Relaxed point defects in Sc5HfN4 (C2/m)

Each is one defect in a periodic cell, named by the atoms that it adds and removes. Nearby atoms may have rearranged, and its site needn't be the most stable one. Unless it was free, the lattice is the bulk crystal's, which may come from another functional.

One interstitial S atom (Hf8N32SSc40), relaxed in r2SCAN with the lattice free:
81
Lattice="1.4972 -6.4215 -6.3138 -1.4972 -6.4215 6.3138 -13.9413 0 -0.0131" pbc="T T T"
Sc -8.017 -6.426 -5.179
N -5.848 -6.423 -4.739
Sc -10.657 -4.82 -4.159
Sc -10.647 -8.031 -4.145
Sc -3.663 -6.427 -4.133
N -8.422 -8.025 -3.713
N -1.458 -6.428 -3.733
N -8.413 -4.82 -3.747
Hf -6.21 -8.028 -3.166
Hf 0.721 -6.435 -3.206
Hf -6.211 -4.82 -3.182
N -11.036 -6.434 -2.687
N -11.036 -3.205 -2.687
N -11.009 -9.635 -2.645
N -4.026 -8.03 -2.634
N -4.032 -4.82 -2.645
Sc -8.767 -6.441 -2.277
Sc -8.767 -3.198 -2.277
Sc -8.784 -9.633 -2.213
Sc -1.813 -8.032 -2.234
Sc -1.825 -4.82 -2.242
N -6.586 -9.633 -1.599
N 0.367 -8.029 -1.625
N -6.562 -6.432 -1.619
N 0.313 -4.82 -1.635
N -6.562 -3.207 -1.619
Sc -11.513 -4.82 -1.27
Sc -11.416 -11.241 -1.192
Sc -4.422 -9.637 -1.18
Sc -11.419 -8.025 -1.214
Sc -4.413 -6.429 -1.193
Sc -4.413 -3.21 -1.193
Sc -11.419 -1.614 -1.214
S -9.228 -4.82 -0.526
Sc -6.963 -11.241 -0.016
Sc -0.013 -9.635 -0.033
Sc -6.959 -8.032 -0.013
Sc -0.022 -6.427 -0.026
Sc -6.877 -4.82 0.016
Sc -0.022 -3.213 -0.026
Sc -6.959 -1.607 -0.013
Sc -2.56 -11.241 1.132
Sc -9.514 -9.635 1.135
Sc -2.556 -8.023 1.136
Sc -2.555 -4.82 1.144
Sc -2.556 -1.616 1.136
Sc -9.504 -6.462 1.214
Sc -9.504 -3.177 1.214
N -0.399 -11.241 1.556
N -7.345 -9.638 1.574
N -0.389 -8.028 1.559
N -7.327 -6.435 1.598
N -0.388 -4.82 1.568
N -7.327 -3.205 1.598
N -0.389 -1.611 1.559
Sc -5.161 -9.634 2.181
Sc -12.144 -8.03 2.169
Sc -5.156 -6.426 2.197
Sc -12.146 -4.82 2.188
Sc -5.156 -3.213 2.197
N -2.955 -9.633 2.581
N -9.919 -8.036 2.601
N -2.946 -6.423 2.593
N -9.914 -4.82 2.643
N -2.946 -3.216 2.593
Hf -0.777 -9.625 3.108
Hf -7.707 -8.033 3.148
Hf -0.758 -6.421 3.13
Hf -0.758 -3.218 3.13
Hf -7.712 -4.82 3.162
N -5.524 -8.03 3.68
N -12.506 -6.426 3.669
N -5.522 -4.82 3.691
Sc -3.31 -8.029 4.079
Sc -10.281 -6.427 4.1
Sc -3.308 -4.82 4.085
N -1.131 -8.032 4.689
N -8.083 -6.428 4.714
N -1.129 -4.82 4.696
Sc -5.919 -6.424 5.134
Sc -1.51 -6.425 6.281
